Relaxed point defects in LiFeIr2 (Fm-3m)

Each is one defect in a periodic cell, named by the atoms that it adds and removes. Nearby atoms may have rearranged, and its site needn't be the most stable one. Unless it was free, the lattice is the bulk crystal's, which may come from another functional.

One Fe vacancy (Fe13Ir28Li14, net moment 4.8 μB), relaxed in r2SCAN:
55
Lattice="0.0101 2.9386 -8.7954 -2.9386 -8.7954 0.0101 -8.7954 -0.0101 2.9386" pbc="T T T"
Ir -4.445 -4.362 -7.323
Ir -4.434 -1.475 -7.317
Ir -4.401 1.456 -7.312
Ir -1.461 1.522 -7.296
Ir -1.384 -1.547 -7.247
Fe -2.896 -5.794 -5.868
Li -8.786 -2.941 -5.904
Li -2.981 -2.933 -5.864
Fe -2.896 -0.022 -5.868
Li -11.673 -5.791 -5.792
Fe -8.784 -5.835 -5.825
Li -5.938 -5.807 -5.801
Fe -5.925 -2.945 -5.82
Fe -8.801 -0.037 -5.789
Li -5.898 -0.041 -5.816
Ir -1.385 -1.539 -4.48
Ir -4.398 -4.389 -4.379
Ir -4.393 -1.473 -4.401
Ir -4.396 1.423 -4.382
Ir -7.312 1.464 -4.384
Ir -1.455 1.511 -4.408
Ir -10.172 -4.323 -4.307
Ir -7.405 -4.323 -4.3
Ir -7.393 -1.537 -4.32
Li -2.892 -5.821 -2.965
Fe -2.866 -2.917 -2.961
Li -2.853 -0.055 -2.979
Li -8.788 -5.919 -2.914
Fe -5.894 -5.84 -2.912
Li -5.81 -2.929 -2.916
Fe -5.894 -0.068 -2.912
Li -8.798 0.047 -2.927
Ir -7.33 -7.384 -1.485
Ir -10.274 -7.336 -1.457
Ir -4.389 -7.318 -1.468
Ir -4.356 -4.387 -1.463
Ir -10.192 -4.335 -1.521
Ir -7.406 -4.315 -1.533
Ir -7.414 -1.549 -1.534
Ir -4.345 -1.5 -1.458
Ir -1.434 -1.463 -1.412
Fe -8.784 -5.835 -0.053
Li -5.922 -5.816 -0.065
Li -5.913 -0.081 -0.05
Fe -2.911 -5.873 0.038
Fe -5.889 -2.927 -0.022
Fe -8.802 -0.038 -0.017
Fe -2.931 -0.003 0.003
Li -2.878 -2.984 0.081
Li -8.8 -2.931 0.062
Ir -10.254 -7.332 1.438
Ir -7.367 -7.338 1.427
Ir -10.256 -4.417 1.479
Ir -7.34 -4.394 1.475
Ir -7.342 -1.478 1.516
